Relaxed structures from a DFT study of interstitial O in a stack of amorphous Al2O3 between W(110) electrodes

They can include metastable forms and reference structures, such as a clean host or a free molecule. Learned potentials proposed many of the starting structures, and made any amorphous part.

A periodic cell (Al66O100W80), relaxed in r2SCAN:
246
Lattice="10.3903 0 0 -0.9665 10.9352 0 0.3801 0.9624 27.1778" pbc="T T T"
W 9.992 0.796 0.012
W 4.136 7.754 0.003
W 2.114 0.188 0.063
W 6.865 7.123 0.098
W 1.365 8.495 0.111
W 9.202 8.99 0.088
W 6.467 9.867 0.114
W 4.406 5.019 0.178
W 0.542 4.671 1.869
W 8.486 2.649 2.149
W 8.202 5.366 2.096
W 0.751 1.964 2.196
W 3.15 3.997 2.244
W 2.919 6.78 2.232
W 0.248 7.448 2.186
W 2.67 9.491 2.245
W 7.734 10.861 2.232
W 6.047 0.621 2.269
W 3.418 1.27 2.253
W 5.833 3.332 2.259
W 5.584 6.093 2.29
W 7.983 8.115 2.28
W 5.297 8.819 2.285
W -0.008 10.172 2.298
O 0.004 5.377 3.618
W 2.181 0.271 4.498
W 9.906 0.974 4.498
W 7.261 1.635 4.476
W 4.607 2.321 4.481
W 1.963 2.976 4.475
W 9.654 3.664 4.479
W 7.032 4.372 4.458
W 4.356 5.068 4.485
W 1.759 5.753 4.514
W 6.732 7.131 4.517
W 4.093 7.811 4.501
W 1.443 8.483 4.51
W 9.161 9.205 4.53
W 6.516 9.854 4.524
W 3.86 10.529 4.514
W 9.291 6.592 4.673
W 3.386 1.315 6.742
W 8.474 2.675 6.735
W 5.805 3.36 6.678
W 3.156 4.021 6.703
W 0.484 4.728 6.745
W 8.181 5.448 6.724
W 5.539 6.086 6.721
W 6.067 0.629 6.763
W 0.75 1.977 6.757
W 2.883 6.784 6.766
W 0.22 7.493 6.792
W 7.947 8.202 6.821
W 5.315 8.828 6.771
W 2.646 9.516 6.757
W 0.011 10.196 6.793
W 7.741 10.88 6.775
W 9.604 3.776 8.834
W 7.197 1.721 8.942
W 4.568 2.24 8.947
W 1.935 3.056 8.95
W 6.984 4.327 8.919
W 4.31 5.025 8.908
W 1.738 5.673 8.866
W 3.852 10.496 8.93
W 9.905 0.901 8.952
W 9.452 6.473 8.99
W 6.793 7.11 8.99
W 4.084 7.711 8.993
W 6.536 9.806 9.049
W 1.293 11.124 9.037
W 1.522 8.513 9.09
W 9.153 9.216 9.07
O 0.21 2.526 10.138
O 2.935 1.851 10.341
O 0.812 6.875 10.312
O 8.246 0.568 10.4
O 5.031 9.964 10.482
Al 5.676 3.488 11.131
Al 5.287 6.442 11.149
Al 8.114 4.976 11.199
Al 7.829 7.735 11.305
O 8.609 9.315 11.323
Al 6.112 0.474 11.611
Al 2.165 7.079 11.609
Al 1.985 10.082 11.643
Al 0.128 2.779 11.865
O 6.379 5.012 12.121
O 3.727 6.118 12.145
Al 8.032 10.785 12.141
Al 3.041 1.888 12.214
O 6.332 2.173 12.203
O 9.423 4.095 12.196
O 8.773 6.474 12.166
O 1.761 3.208 12.333
O 4.212 3.364 12.357
O 3.466 11.148 12.382
O 0.996 11.371 12.438
O 9.911 1.308 12.515
O 6.219 7.492 12.57
O 1.629 8.57 12.634
O 1.345 5.856 12.679
O 6.345 10.476 12.659
Al 2.774 4.651 12.841
Al 10.05 5.566 12.987
Al 5.92 9.007 13.499
Al 5.351 2.63 13.697
Al 6.143 5.84 13.686
Al 0.752 0.546 13.755
O 8.834 10.297 13.887
O 4.279 9.297 14.115
O 3.668 1.739 14.247
Al 0.908 8.548 14.296
Al 3.728 11.067 14.405
O 6.101 1.228 14.59
O 0.859 2.192 14.604
O 5.628 4.181 14.59
O 2.904 4.361 14.604
O 9.959 5.11 14.692
O 4.884 6.628 14.765
O 0.893 10.252 14.84
O 8.185 3.092 14.914
O 7.449 5.997 14.913
O 9.723 7.851 14.93
O 6.914 8.618 14.91
Al 9.919 3.344 15.058
Al 3.831 7.983 15.247
Al 8.551 9.224 15.229
O 2.108 7.716 15.285
Al 2.562 2.67 15.381
Al 7.457 1.564 15.748
Al 7.052 4.274 15.82
Al 4.148 4.964 15.845
Al 9.118 6.321 15.813
Al 6.286 7.247 16
O 3.36 10.592 16.194
O 9.207 1.294 16.408
Al 1.589 10.506 16.497
O 2.004 1.254 16.693
O 0.331 3.449 16.702
O 3.564 3.418 16.735
O 4.896 8.348 16.654
O 6.178 10.969 16.73
O 6.588 2.791 16.759
O 5.838 5.465 16.779
O 3.245 6.147 16.924
O 8.761 9.683 16.924
O 8.339 4.937 17.065
Al 1.697 7.2 17.053
O 7.709 7.307 17.147
Al 0.363 1.726 17.154
O 0.141 6.229 17.164
Al 4.79 10.036 17.213
O 1.283 8.998 17.346
Al 9.937 4.617 17.734
Al 7.728 11.061 17.747
Al 6.935 5.802 18.206
Al 8.48 8.522 18.306
Al 6.424 2.567 18.442
Al 3.389 3.106 18.444
O 10.33 0.886 18.674
Al 3.759 6.36 18.666
O 2.326 7.382 18.828
O 7.758 1.48 18.896
O 4.757 2.02 18.896
O 5.477 6.757 19.017
O 7.363 9.748 18.988
O 4.66 10.254 18.982
O 6.641 4.225 19.144
O 9.773 3.728 19.214
Al 1.409 8.901 19.201
O 1.811 10.752 19.15
O 1.905 2.586 19.275
O 3.529 4.684 19.27
O -0.354 8.34 19.309
O 7.953 6.963 19.598
Al 1.389 0.904 19.735
Al 3.535 11.375 19.769
Al 8.904 2.153 20.13
Al 6.272 10.474 20.237
Al 0.753 3.755 20.431
Al 9.572 7.054 20.424
Al 6.321 7.295 20.451
Al 6.519 4.144 20.905
O 0.114 5.554 20.879
O 10.398 2.318 21.134
Al 3.583 4.721 21.066
O 1.841 8.811 21.054
O 5.079 11.674 21.097
O 3.709 6.433 21.233
O 6.095 8.869 21.219
O 7.654 11.488 21.182
O 3.627 0.776 21.316
O 7.696 2.94 21.275
O 0.108 10.954 21.255
O 4.899 3.567 21.415
O 6.586 5.834 21.474
O 2.145 3.867 21.598
Al 1.634 10.366 21.912
O 9.479 7.511 22.129
Al 2.739 7.61 22.057
Al 4.761 1.881 22.155
Al 10.28 0.905 22.335
Al 7.411 1.361 22.361
Al -0.065 5.917 22.664
O 3.867 8.802 22.811
Al 7.159 6.071 23.12
O 1.546 6.706 23.131
Al 5.746 9.05 23.058
O 8.651 5.149 23.186
O 6.09 2.111 23.333
Al 2.08 3.222 23.279
O 7.194 7.846 23.448
O 6.382 10.687 23.41
O 1.176 1.667 23.47
O 8.926 1.888 23.46
Al 8.909 8.517 23.509
O 9.02 10.301 23.468
O 3.598 2.067 23.628
O 0.504 4.372 23.72
O 1.853 10.257 23.666
O 3.062 4.563 24.022
Al 9.193 3.639 24.053
O 5.743 5.722 24.074
Al 3.431 9.527 24.434
Al 7.743 11.066 24.505
Al 1.763 5.648 24.627
Al 1.369 11.757 24.578
Al 5.088 1.982 24.818
O 9.679 7.616 24.817
O 5.127 8.682 24.811
Al 4.521 4.738 25.068
O 4.007 11.123 25.057
Al 5.789 7.104 25.284
O 8.434 4.031 25.657
O 2.81 8.547 25.828
O 7.868 9.736 25.85
O 8.633 1.296 25.915
W 9.907 7.313 26.656
W 2.16 6.645 27.002
W 7.622 2.643 27.13
W 2.333 3.87 27.149
W 10.112 4.504 27.056
W 5.05 3.211 27.169
W 7.437 5.405 27.164
W 4.252 11.413 27.152

A periodic cell (Al66O100W80), relaxed in r2SCAN:
246
Lattice="10.3903 0 0 -0.9665 10.9352 0 0.3801 0.9624 27.1778" pbc="T T T"
W 9.98 0.816 0.001
W 1.901 2.979 0.047
W 2.111 0.22 0.053
W 6.852 7.109 0.087
W 1.355 8.519 0.077
W 9.197 9.034 0.059
W 6.451 9.865 0.088
W 4.367 5.017 0.157
W 6.021 0.617 2.249
W 0.727 1.975 2.199
W 8.461 2.651 2.154
W 5.817 3.338 2.24
W 3.129 3.99 2.242
W 0.466 4.726 2.172
W 8.228 5.368 2.158
W 2.904 6.773 2.225
W 0.255 7.409 2.158
W 7.976 8.11 2.236
W 2.667 9.488 2.208
W 7.698 10.888 2.179
W 3.401 1.271 2.256
W 5.573 6.085 2.271
W 5.295 8.812 2.255
W -0.011 10.185 2.269
W 7.011 4.347 4.449
W 1.719 5.7 4.442
W 9.385 6.34 4.439
W 9.039 9.312 4.368
W 2.166 0.261 4.482
W 9.884 0.992 4.476
W 7.245 1.629 4.459
W 4.589 2.305 4.476
W 1.927 2.995 4.47
W 9.663 3.673 4.451
W 4.344 5.054 4.47
W 6.765 7.1 4.482
W 4.116 7.789 4.481
W 1.524 8.474 4.453
W 6.483 9.85 4.487
W 3.855 10.518 4.503
O -0.245 7.991 5.258
W 3.394 1.297 6.726
W 0.75 1.949 6.744
W 8.468 2.657 6.721
W 5.807 3.334 6.665
W 3.156 3.998 6.692
W 0.483 4.701 6.709
W 8.205 5.423 6.694
W 5.557 6.051 6.688
W 2.896 6.751 6.75
W 6.065 0.598 6.753
W 7.936 8.15 6.798
W 5.336 8.799 6.756
W 2.648 9.486 6.754
W 0.032 10.209 6.82
W 7.747 10.852 6.754
W 0.305 7.347 7.007
W 9.618 3.739 8.824
W 7.207 1.696 8.919
W 4.578 2.213 8.936
W 1.937 3.019 8.945
W 7.005 4.305 8.913
W 4.339 4.992 8.898
W 1.784 5.618 8.907
W 3.877 10.466 8.928
W 9.892 0.864 8.951
W 6.817 7.085 8.962
W 4.108 7.676 8.958
W 9.161 9.184 9.032
W 1.299 11.083 9.02
W 9.497 6.409 9.057
W 1.571 8.479 9.141
W 6.56 9.782 9.056
O 0.216 2.491 10.136
O 2.95 1.828 10.334
O 8.27 0.556 10.388
O 0.859 6.826 10.366
O 5.073 9.967 10.483
Al 5.678 3.478 11.123
Al 5.29 6.404 11.128
Al 8.12 4.937 11.206
Al 7.818 7.712 11.307
O 8.589 9.291 11.323
Al 6.123 0.472 11.611
Al 2.178 7.068 11.659
Al 1.996 10.071 11.65
Al 0.139 2.76 11.861
O 6.383 5.002 12.122
Al 8.045 10.765 12.148
Al 3.053 1.873 12.206
O 6.341 2.17 12.199
O 9.435 4.073 12.208
O 3.736 6.11 12.154
O 8.784 6.45 12.151
O 1.772 3.193 12.329
O 4.219 3.352 12.357
O 3.476 11.147 12.377
O 1.007 11.36 12.443
O 9.921 1.292 12.516
O 6.231 7.485 12.559
O 1.359 5.84 12.719
O 1.638 8.564 12.655
O 6.355 10.478 12.666
Al 2.785 4.632 12.847
Al 10.058 5.551 12.99
Al 5.927 9.002 13.493
Al 5.36 2.626 13.695
Al 6.144 5.837 13.683
Al 0.762 0.539 13.759
O 8.847 10.284 13.887
O 4.286 9.294 14.113
O 3.678 1.731 14.253
Al 0.908 8.548 14.311
Al 3.737 11.064 14.409
O 6.11 1.225 14.589
O 0.865 2.187 14.609
O 5.633 4.178 14.589
O 2.915 4.348 14.609
O 9.957 5.105 14.697
O 4.889 6.629 14.763
O 0.898 10.253 14.85
O 8.189 3.089 14.915
O 7.45 5.996 14.913
O 9.725 7.847 14.938
O 6.917 8.615 14.908
Al 9.922 3.34 15.058
Al 3.837 7.984 15.249
Al 8.553 9.221 15.235
O 2.115 7.717 15.293
Al 2.574 2.662 15.386
Al 7.462 1.562 15.749
Al 7.056 4.272 15.819
Al 9.121 6.317 15.815
Al 4.153 4.959 15.851
Al 6.289 7.245 15.999
O 3.369 10.587 16.197
O 9.213 1.287 16.4
Al 1.599 10.505 16.505
O 2.015 1.254 16.698
O 0.328 3.445 16.705
O 3.57 3.417 16.744
O 4.902 8.346 16.656
O 6.184 10.969 16.735
O 6.591 2.791 16.758
O 5.84 5.464 16.779
O 3.249 6.144 16.926
O 8.763 9.679 16.929
Al 0.368 1.721 17.143
O 8.342 4.937 17.065
Al 1.701 7.2 17.057
O 0.145 6.228 17.165
O 7.707 7.306 17.153
Al 4.798 10.034 17.217
O 1.283 8.997 17.35
Al 9.94 4.618 17.736
Al 7.736 11.063 17.751
Al 6.936 5.805 18.204
Al 8.482 8.52 18.316
Al 6.429 2.571 18.443
Al 3.393 3.11 18.454
O 10.342 0.887 18.666
Al 3.764 6.363 18.665
O 2.334 7.386 18.83
O 7.771 1.493 18.892
O 4.763 2.025 18.901
O 5.481 6.76 19.02
O 7.37 9.755 18.995
O 4.668 10.254 18.984
O 6.641 4.231 19.144
O 1.822 10.752 19.147
O 9.776 3.745 19.223
Al 1.413 8.902 19.204
O 1.911 2.592 19.29
O 3.53 4.691 19.276
O -0.348 8.343 19.319
O 7.959 6.978 19.606
Al 1.402 0.904 19.722
Al 3.549 11.378 19.775
Al 8.9 2.173 20.137
Al 6.279 10.479 20.242
Al 0.752 3.768 20.443
Al 9.575 7.067 20.445
Al 6.325 7.303 20.452
Al 6.512 4.155 20.905
O 0.118 5.569 20.902
O 10.384 2.343 21.148
Al 3.578 4.733 21.072
O 1.832 8.815 21.057
O 5.081 11.68 21.089
O 3.709 6.442 21.242
O 6.096 8.876 21.223
O 0.111 10.976 21.25
O 7.654 11.502 21.183
O 3.631 0.777 21.317
O 7.685 2.95 21.276
O 4.894 3.579 21.416
O 6.595 5.843 21.473
O 2.142 3.883 21.611
Al 1.63 10.374 21.912
Al 2.738 7.621 22.061
Al 4.751 1.894 22.154
O 9.479 7.521 22.153
Al 10.279 0.921 22.33
Al 7.405 1.373 22.359
Al -0.054 5.931 22.69
O 3.86 8.822 22.804
Al 7.173 6.085 23.117
Al 5.741 9.062 23.061
O 8.659 5.156 23.202
O 1.555 6.728 23.156
O 6.08 2.116 23.33
Al 2.076 3.245 23.296
O 6.379 10.698 23.405
O 1.164 1.688 23.475
O 8.919 1.906 23.461
O 7.19 7.857 23.455
Al 8.906 8.532 23.534
O 9.022 10.318 23.462
O 3.587 2.08 23.625
O 1.838 10.265 23.667
O 0.514 4.39 23.751
O 3.066 4.584 24.035
Al 9.208 3.65 24.063
O 5.758 5.716 24.064
Al 3.415 9.527 24.431
Al 7.742 11.086 24.493
Al 1.347 11.764 24.579
Al 1.791 5.686 24.661
Al 5.071 1.982 24.81
O 9.665 7.634 24.85
O 5.111 8.68 24.805
O 4.005 11.121 25.042
Al 4.544 4.729 25.052
Al 5.776 7.099 25.276
O 8.489 4.041 25.692
O 2.794 8.533 25.824
O 7.86 9.747 25.82
O 8.621 1.318 25.903
W 9.873 7.316 26.696
W 7.596 2.647 27.119
W 10.071 4.598 27.137
W 2.08 6.64 27.09
W 4.238 11.418 27.128
W 5.025 3.211 27.16
W 7.401 5.388 27.16
W 4.507 8.705 27.164

A periodic cell (Al66O100W80), relaxed in r2SCAN:
246
Lattice="10.3903 0 0 -0.9665 10.9352 0 0.3801 0.9624 27.1778" pbc="T T T"
W 9.99 0.802 0.022
W 4.117 7.733 0.016
W 2.114 0.205 0.068
W 1.897 2.976 0.055
W 6.856 7.107 0.096
W 1.354 8.516 0.101
W 9.206 9.024 0.087
W 6.459 9.869 0.092
W 4.375 5.004 0.165
W 0.439 4.7 2.146
W 0.719 1.947 2.207
W 8.461 2.643 2.171
W 5.815 3.333 2.237
W 3.119 3.98 2.246
W 8.22 5.367 2.171
W 2.918 6.782 2.175
W 0.246 7.411 2.214
W 5.331 8.834 2.246
W 2.669 9.487 2.235
W 7.731 10.851 2.225
W 6.04 0.624 2.26
W 3.404 1.265 2.259
W 5.576 6.085 2.278
W 8.002 8.104 2.254
W -0.007 10.165 2.29
W 1.483 5.525 4.402
W 2.174 0.264 4.494
W 9.904 0.95 4.499
W 7.239 1.614 4.472
W 4.591 2.324 4.481
W 1.909 2.951 4.47
W 9.609 3.624 4.455
W 6.996 4.354 4.459
W 4.372 5.013 4.457
W 9.403 6.404 4.485
W 6.808 7.109 4.485
W 4.344 7.945 4.477
W 1.392 8.509 4.525
W 9.182 9.161 4.51
W 6.575 9.868 4.511
W 3.862 10.533 4.511
O 2.707 6.971 4.749
W 3.377 1.302 6.742
W 8.462 2.658 6.73
W 5.789 3.339 6.685
W 3.135 4.007 6.686
W 0.461 4.705 6.711
W 8.185 5.42 6.69
W 5.543 6.062 6.696
W 6.072 0.619 6.764
W 0.735 1.952 6.755
W 2.857 6.783 6.821
W 0.183 7.465 6.793
W 7.974 8.148 6.773
W 5.339 8.816 6.78
W 2.65 9.536 6.771
W 0.008 10.174 6.793
W 7.743 10.853 6.768
W 9.594 3.756 8.824
W 9.903 0.884 8.946
W 7.197 1.706 8.934
W 4.567 2.237 8.941
W 1.932 3.042 8.941
W 6.98 4.315 8.908
W 4.307 5.014 8.904
W 1.724 5.653 8.864
W 3.85 10.485 8.941
W 9.452 6.454 8.97
W 6.805 7.094 8.972
W 4.072 7.695 8.975
W 9.163 9.199 9.05
W 6.545 9.776 9.045
W 1.294 11.107 9.043
W 1.513 8.496 9.092
O 0.208 2.514 10.13
O 2.932 1.844 10.337
O 0.806 6.859 10.315
O 8.253 0.561 10.391
O 5.048 9.968 10.48
Al 5.682 3.485 11.129
Al 5.296 6.429 11.135
Al 8.121 4.974 11.183
Al 7.825 7.727 11.291
O 8.609 9.304 11.307
Al 6.124 0.471 11.613
Al 2.162 7.07 11.606
Al 1.997 10.08 11.643
Al 0.129 2.773 11.857
O 6.382 5.008 12.115
O 3.729 6.114 12.134
Al 8.043 10.774 12.135
Al 3.044 1.886 12.208
O 6.338 2.171 12.2
O 9.425 4.09 12.186
O 8.773 6.469 12.158
O 1.763 3.204 12.326
O 4.215 3.359 12.352
O 3.476 11.144 12.381
O 1.005 11.367 12.437
O 9.919 1.3 12.51
O 6.222 7.488 12.565
O 1.635 8.566 12.63
O 1.347 5.851 12.681
O 6.356 10.472 12.659
Al 2.777 4.647 12.838
Al 10.05 5.56 12.98
Al 5.927 9.002 13.496
Al 5.355 2.626 13.695
Al 6.149 5.838 13.68
Al 0.759 0.541 13.752
O 8.845 10.286 13.88
O 4.286 9.294 14.113
O 3.674 1.736 14.246
Al 0.912 8.545 14.293
Al 3.734 11.063 14.403
O 6.107 1.225 14.587
O 0.864 2.188 14.602
O 5.633 4.178 14.586
O 2.91 4.356 14.601
O 9.961 5.104 14.686
O 4.889 6.625 14.761
O 0.899 10.249 14.838
O 8.189 3.088 14.913
O 7.452 5.994 14.912
O 9.728 7.846 14.928
O 6.919 8.614 14.908
Al 9.922 3.339 15.056
Al 3.837 7.98 15.245
Al 8.557 9.22 15.229
O 2.113 7.716 15.283
Al 2.568 2.666 15.381
Al 7.461 1.561 15.747
Al 7.056 4.271 15.818
Al 4.152 4.96 15.842
Al 9.125 6.314 15.808
Al 6.29 7.244 15.999
O 3.366 10.588 16.192
O 9.212 1.286 16.401
Al 1.595 10.501 16.495
O 2.011 1.25 16.692
O 0.33 3.444 16.702
O 3.566 3.417 16.737
O 4.9 8.345 16.652
O 6.182 10.967 16.732
O 6.591 2.789 16.757
O 5.84 5.462 16.777
O 3.248 6.145 16.919
O 8.763 9.676 16.924
Al 1.701 7.199 17.05
Al 0.368 1.72 17.146
O 8.343 4.934 17.062
O 0.146 6.226 17.158
O 7.706 7.303 17.154
Al 4.795 10.033 17.213
O 1.283 8.995 17.345
Al 9.941 4.616 17.734
Al 7.734 11.059 17.748
Al 6.937 5.802 18.203
Al 8.483 8.517 18.313
Al 6.428 2.567 18.441
Al 3.392 3.106 18.448
O 10.341 0.884 18.668
Al 3.763 6.359 18.659
O 2.334 7.382 18.825
O 7.769 1.488 18.892
O 4.762 2.02 18.897
O 5.48 6.755 19.02
O 7.37 9.751 18.991
O 4.667 10.251 18.981
O 6.642 4.227 19.144
O 1.821 10.747 19.149
O 9.779 3.74 19.22
Al 1.412 8.897 19.202
O 1.912 2.586 19.287
O 3.529 4.687 19.271
O -0.349 8.337 19.315
O 7.959 6.972 19.609
Al 1.401 0.898 19.725
Al 3.547 11.373 19.774
Al 8.902 2.163 20.137
Al 6.277 10.473 20.239
Al 0.753 3.762 20.442
Al 9.577 7.062 20.446
Al 6.325 7.296 20.453
Al 6.514 4.148 20.905
O 0.12 5.562 20.901
O 10.386 2.336 21.148
Al 3.579 4.725 21.068
O 1.827 8.805 21.056
O 5.082 11.675 21.089
O 3.707 6.434 21.246
O 6.094 8.87 21.22
O 7.655 11.495 21.183
O 3.632 0.769 21.318
O 7.687 2.943 21.277
O 0.113 10.97 21.254
O 4.895 3.571 21.416
O 6.592 5.836 21.476
O 2.144 3.874 21.611
Al 1.633 10.364 21.915
Al 2.735 7.614 22.063
Al 4.752 1.886 22.155
O 9.487 7.516 22.155
Al 10.281 0.913 22.334
Al 7.406 1.364 22.36
Al -0.052 5.922 22.689
O 3.853 8.821 22.799
Al 7.171 6.081 23.12
Al 5.742 9.055 23.058
O 8.658 5.151 23.204
O 1.554 6.718 23.164
O 6.08 2.106 23.332
Al 2.077 3.237 23.296
O 7.196 7.852 23.449
O 6.381 10.692 23.408
O 1.166 1.681 23.481
O 8.919 1.898 23.463
Al 8.91 8.525 23.535
O 9.023 10.311 23.467
O 3.589 2.071 23.628
O 0.513 4.381 23.747
O 1.837 10.256 23.672
O 3.062 4.573 24.047
Al 9.208 3.642 24.06
O 5.758 5.713 24.071
Al 3.418 9.517 24.435
Al 7.743 11.077 24.5
Al 1.352 11.755 24.583
Al 1.784 5.673 24.67
Al 5.074 1.97 24.813
O 5.112 8.669 24.789
O 9.663 7.633 24.859
Al 4.545 4.718 25.055
O 3.998 11.111 25.054
Al 5.766 7.097 25.282
O 8.5 4.027 25.694
O 2.794 8.537 25.841
O 7.864 9.743 25.833
O 8.638 1.312 25.913
W 9.873 7.307 26.704
W 7.601 2.64 27.127
W 10.059 4.592 27.132
W 2.088 6.644 27.096
W 4.25 11.421 27.14
W 5.035 3.199 27.161
W 7.402 5.383 27.174
